Relaxed structures: In0.5625Al0.4375As/In0.8125Ga0.1875As0.375P0.625 on InP(001)

Each layer is strained to the substrate's lattice, and an alloy is one quasirandom cell.

A superlattice of the two layers (Al11As35Ga4In33P13), relaxed in r2SCAN:
96
Lattice="8.3226 0 0 0 8.3226 0 0 0 35.3154" pbc="T T T"
In 4.213 0.003 0.836
Al 4.211 4.147 0.788
In 8.274 4.192 0.812
In 8.27 8.282 0.861
As 2.185 4.271 2.188
As 6.137 4.151 2.331
As 2.086 8.222 2.359
As 6.234 0.007 2.502
In 2.094 2.14 3.735
Al 2.105 6.187 3.715
Al 6.22 6.188 3.737
Al 6.228 2.134 3.761
As 0.003 6.123 5.056
As 4.159 6.135 5.095
As 4.267 2.18 5.214
As 8.218 2.187 5.189
Al 4.191 4.195 6.603
Al 8.293 4.197 6.592
In 4.194 8.284 6.602
In 8.285 8.278 6.594
As 2.081 4.171 7.892
As 6.243 4.281 8.005
As 2.085 0.005 8.105
As 6.23 8.22 8.219
In 6.226 2.149 9.57
In 2.104 2.153 9.568
In 2.102 6.184 9.573
Al 6.228 6.187 9.573
As 8.218 6.212 10.985
As 0.006 2.1 11.1
As 4.273 6.116 11.068
As 4.163 2.201 11.184
Al 4.192 4.196 12.609
In 8.293 4.194 12.629
In 4.192 8.286 12.564
In 8.289 8.281 12.58
As 2.186 4.274 14.036
As 6.136 4.166 14.128
As 2.086 8.217 14.107
As 6.233 0 14.199
In 2.108 2.104 15.532
Al 6.217 2.102 15.5
Al 2.1 6.225 15.519
Al 6.222 6.226 15.502
As 8.311 6.217 16.823
As 8.196 2.105 16.923
As 4.173 6.229 16.87
As 4.293 2.096 16.991
In 8.241 8.292 18.432
In 4.243 4.206 18.534
In 8.243 4.194 18.488
In 4.243 8.281 18.481
As 2.069 0.025 19.908
As 2.062 4.137 19.972
P 6.255 8.213 20.036
P 6.266 4.273 20.094
In 6.233 2.059 21.434
Ga 6.263 6.268 21.423
In 2.086 2.053 21.544
In 2.05 6.269 21.456
As 4.262 6.244 22.841
P 4.196 2.079 22.948
As 8.216 6.339 22.941
As 8.279 1.976 23.065
In 4.194 0.008 24.407
In 4.204 4.152 24.409
In 8.285 4.197 24.455
Ga 8.274 8.278 24.467
P 1.985 8.321 25.746
P 2.094 4.151 25.839
P 6.232 4.251 25.947
P 6.321 8.232 25.856
In 2.106 6.263 27.245
Ga 6.223 6.263 27.225
In 2.05 2.05 27.293
In 6.265 2.057 27.274
P 4.281 6.271 28.599
P 4.18 2.059 28.714
As 8.214 6.254 28.671
P 8.297 2.066 28.786
In 4.244 4.201 30.105
In 8.244 4.153 30.225
In 4.243 8.289 30.155
In 8.242 0.006 30.272
As 2.119 4.167 31.624
As 2.126 0.001 31.673
P 6.203 4.244 31.744
P 6.192 8.244 31.792
Ga 6.202 6.228 33.089
In 2.171 2.102 33.216
In 6.168 2.1 33.175
In 2.11 6.228 33.201
As 8.185 6.25 34.536
As 8.318 2.064 34.648
As 4.296 6.15 34.654
P 4.184 2.172 34.78
